Relaxed crystal structures

Pd8CuSb2 (Immm), relaxed in r2SCAN:
{"group": "Immm", "cell": {"a": 4.166, "b": 7.332, "c": 11.597}, "sites": [["Pd", "4g", 0, 0.298, 0], ["Pd", "4i", 0, 0, 0.141], ["Pd", "8l", 0, 0.2304, 0.343], ["Cu", "2b", 0, 0.5, 0.5], ["Sb", "4j", 0.5, 0, 0.3104]]}

Pd2PtSb3 (P6322), relaxed in r2SCAN:
{"group": "P6_322", "cell": {"a": 7.126, "c": 5.649}, "sites": [["Pd", "2b", 0, 0, 0.25], ["Pd", "2d", "1/3", "2/3", 0.75], ["Pt", "2c", "1/3", "2/3", 0.25], ["Sb", "6g", 0.3331, 0, 0]]}

Pd11Sb2As2 (Fd-3m), relaxed in r2SCAN:
{"group": "Fd-3m", "origin": 2, "cell": {"a": 12.386}, "sites": [["Pd", "48f", 0.4048, 0.125, 0.125], ["Pd", "32e", 0.2135, 0.2135, 0.2135], ["Pd", "8b", 0.375, 0.375, 0.375], ["Sb", "16c", 0, 0, 0], ["As", "16d", 0.5, 0.5, 0.5]]}

IrPd7Bi2Sb6 (P-3m1), relaxed in r2SCAN:
{"group": "P-3m1", "cell": {"a": 8.295, "c": 5.636}, "sites": [["Ir", "1a", 0, 0, 0], ["Pd", "1b", 0, 0, 0.5], ["Pd", "3e", 0.5, 0, 0], ["Pd", "3f", 0.5, 0, 0.5], ["Sb", "6i", 0.1647, 0.8353, 0.2436], ["Bi", "2d", "1/3", "2/3", 0.7513]]}

IrPd7Sb8 (P-3m1), relaxed in r2SCAN:
{"group": "P-3m1", "cell": {"a": 8.197, "c": 5.631}, "sites": [["Ir", "1a", 0, 0, 0], ["Pd", "1b", 0, 0, 0.5], ["Pd", "3e", 0.5, 0, 0], ["Pd", "3f", 0.5, 0, 0.5], ["Sb", "6i", 0.165, 0.835, 0.2447], ["Sb", "2d", "1/3", "2/3", 0.7539]]}

Ir3Pd13Sb16 (P2/m), relaxed in r2SCAN:
{"group": "P2/m", "cell": {"a": 14.149, "b": 8.245, "c": 5.598, "beta": 89.93}, "sites": [["Ir", "1a", 0, 0, 0], ["Ir", "1b", 0, 0.5, 0], ["Ir", "1e", 0.5, 0.5, 0], ["Pd", "1d", 0.5, 0, 0], ["Pd", "1c", 0, 0, 0.5], ["Pd", "1f", 0, 0.5, 0.5], ["Pd", "1g", 0.5, 0, 0.5], ["Pd", "1h", 0.5, 0.5, 0.5], ["Pd", "4o", 0.2517, 0.2468, -0.0017], ["Pd", "4o", 0.2463, 0.2535, 0.4987], ["Sb", "2m", 0.1658, 0, 0.2424], ["Sb", "2n", 0.166, 0.5, 0.2337], ["Sb", "4o", 0.4179, 0.2525, 0.2455], ["Sb", "2m", 0.6677, 0, 0.2541], ["Sb", "2n", 0.666, 0.5, 0.243], ["Sb", "4o", 0.9195, 0.2502, 0.2375]]}

Ir3Pd13Sb16 (P-3m1), relaxed in r2SCAN:
{"group": "P-3m1", "cell": {"a": 8.221, "c": 11.178}, "sites": [["Ir", "1a", 0, 0, 0], ["Ir", "2c", 0, 0, 0.2513], ["Pd", "1b", 0, 0, 0.5], ["Pd", "3e", 0.5, 0, 0], ["Pd", "3f", 0.5, 0, 0.5], ["Pd", "6i", 0.5014, 0.4986, 0.2483], ["Sb", "6i", 0.1625, 0.8375, 0.1252], ["Sb", "6i", 0.1656, 0.8344, 0.628], ["Sb", "2d", "1/3", "2/3", 0.3732], ["Sb", "2d", "1/3", "2/3", 0.8744]]}

IrPd12Pt3Sb16 (P-3m1), relaxed in r2SCAN:
{"group": "P-3m1", "cell": {"a": 8.25, "c": 11.194}, "sites": [["Ir", "1a", 0, 0, 0], ["Pt", "2c", 0, 0, 0.2505], ["Pt", "1b", 0, 0, 0.5], ["Pd", "3e", 0.5, 0, 0], ["Pd", "3f", 0.5, 0, 0.5], ["Pd", "6i", 0.5004, 0.4996, 0.2485], ["Sb", "6i", 0.1644, 0.8356, 0.1233], ["Sb", "6i", 0.1675, 0.8325, 0.6251], ["Sb", "2d", "1/3", "2/3", 0.3752], ["Sb", "2d", "1/3", "2/3", 0.8756]]}

IrPd12Au3Sb16 (P-3m1), relaxed in r2SCAN:
{"group": "P-3m1", "cell": {"a": 8.335, "c": 11.237}, "sites": [["Ir", "1a", 0, 0, 0], ["Au", "2c", 0, 0, 0.2531], ["Au", "1b", 0, 0, 0.5], ["Pd", "3e", 0.5, 0, 0], ["Pd", "3f", 0.5, 0, 0.5], ["Pd", "6i", 0.5001, 0.4999, 0.2475], ["Sb", "6i", 0.1672, 0.8328, 0.1169], ["Sb", "6i", 0.1752, 0.8248, 0.6256], ["Sb", "2d", "1/3", "2/3", 0.3754], ["Sb", "2d", "1/3", "2/3", 0.8767]]}

Ir3Pd13Sb16 (P2/m), relaxed in r2SCAN:
{"group": "P2/m", "cell": {"a": 11.239, "b": 4.102, "c": 14.178, "beta": 90.12}, "sites": [["Ir", "1a", 0, 0, 0], ["Ir", "2n", 0.0025, 0.5, 0.2557], ["Pd", "1c", 0, 0, 0.5], ["Pd", "1d", 0.5, 0, 0], ["Pd", "1g", 0.5, 0, 0.5], ["Pd", "2m", 0.2475, 0, 0.0021], ["Pd", "2m", 0.2479, 0, 0.5002], ["Pd", "2n", 0.2475, 0.5, 0.7547], ["Pd", "2n", 0.2522, 0.5, 0.2429], ["Pd", "2n", 0.4977, 0.5, 0.7481], ["Sb", "2m", 0.1107, 0, 0.8319], ["Sb", "2m", 0.1249, 0, 0.3314], ["Sb", "2m", 0.3717, 0, 0.6668], ["Sb", "2m", 0.3797, 0, 0.1662], ["Sb", "2n", 0.1127, 0.5, 0.0847], ["Sb", "2n", 0.1236, 0.5, 0.5842], ["Sb", "2n", 0.3748, 0.5, 0.9188], ["Sb", "2n", 0.3762, 0.5, 0.4166]]}
